Relaxed crystal structures

LuHSe (P-6m2), relaxed in r2SCAN+rVV10:
{"group": "P-6m2", "cell": {"a": 3.723, "c": 3.818}, "sites": [["Lu", "1a", 0, 0, 0], ["H", "1c", "1/3", "2/3", 0], ["Se", "1f", "2/3", "1/3", 0.5]]}

LuAsSe (P4/nmm), relaxed in r2SCAN+rVV10:
{"group": "P4/nmm", "origin": 2, "cell": {"a": 3.823, "c": 8.54}, "sites": [["Lu", "2c", 0.25, 0.25, 0.2769], ["As", "2a", 0.75, 0.25, 0], ["Se", "2c", 0.25, 0.25, 0.6241]]}

ZrSiSe (P4/nmm), relaxed in LDA:
{"group": "P4/nmm", "origin": 2, "cell": {"a": 3.567, "c": 8.317}, "sites": [["Zr", "2c", 0.25, 0.25, 0.2563], ["Si", "2a", 0.75, 0.25, 0], ["Se", "2c", 0.25, 0.25, 0.6221]]}

HfSiSe (P4/nmm), relaxed in r2SCAN+rVV10:
{"group": "P4/nmm", "origin": 2, "cell": {"a": 3.571, "c": 8.508}, "sites": [["Hf", "2c", 0.25, 0.25, 0.2489], ["Si", "2a", 0.75, 0.25, 0], ["Se", "2c", 0.25, 0.25, 0.6275]]}

ScPSe (P4/nmm), relaxed in r2SCAN+rVV10:
{"group": "P4/nmm", "origin": 2, "cell": {"a": 3.6, "c": 8.337}, "sites": [["Sc", "2c", 0.25, 0.25, 0.2616], ["P", "2a", 0.75, 0.25, 0], ["Se", "2c", 0.25, 0.25, 0.6273]]}

ScPSe (Pnma), relaxed in r2SCAN+rVV10:
{"group": "Pnma", "cell": {"a": 16.627, "b": 3.598, "c": 3.652}, "sites": [["Sc", "4c", 0.1326, 0.25, 0.7218], ["P", "4c", 0.0027, 0.25, 0.1998], ["Se", "4c", 0.3132, 0.25, 0.7252]]}

LuHSe (P4/nmm), relaxed in r2SCAN+rVV10:
{"group": "P4/nmm", "origin": 2, "cell": {"a": 3.735, "c": 6.695}, "sites": [["Lu", "2c", 0.25, 0.25, 0.1965], ["H", "2a", 0.75, 0.25, 0], ["Se", "2c", 0.25, 0.25, 0.6554]]}

TiSiSe (P4/nmm), relaxed in r2SCAN+rVV10:
{"group": "P4/nmm", "origin": 2, "cell": {"a": 3.45, "c": 8.284}, "sites": [["Ti", "2c", 0.25, 0.25, 0.2439], ["Si", "2a", 0.75, 0.25, 0], ["Se", "2c", 0.25, 0.25, 0.6355]]}

TiSiSe (I4/mmm), relaxed in r2SCAN+rVV10:
{"group": "I4/mmm", "cell": {"a": 3.39, "c": 18.207}, "sites": [["Ti", "4e", 0, 0, 0.1163], ["Si", "4c", 0, 0.5, 0], ["Se", "4e", 0, 0, 0.3255]]}

TiSiSe (Pnma), relaxed in r2SCAN+rVV10:
{"group": "Pnma", "cell": {"a": 6.54, "b": 3.509, "c": 8.515}, "sites": [["Ti", "4c", 0.2367, 0.25, 0.3365], ["Si", "4c", 0.1074, 0.25, 0.0395], ["Se", "4c", 0.0828, 0.25, 0.6441]]}
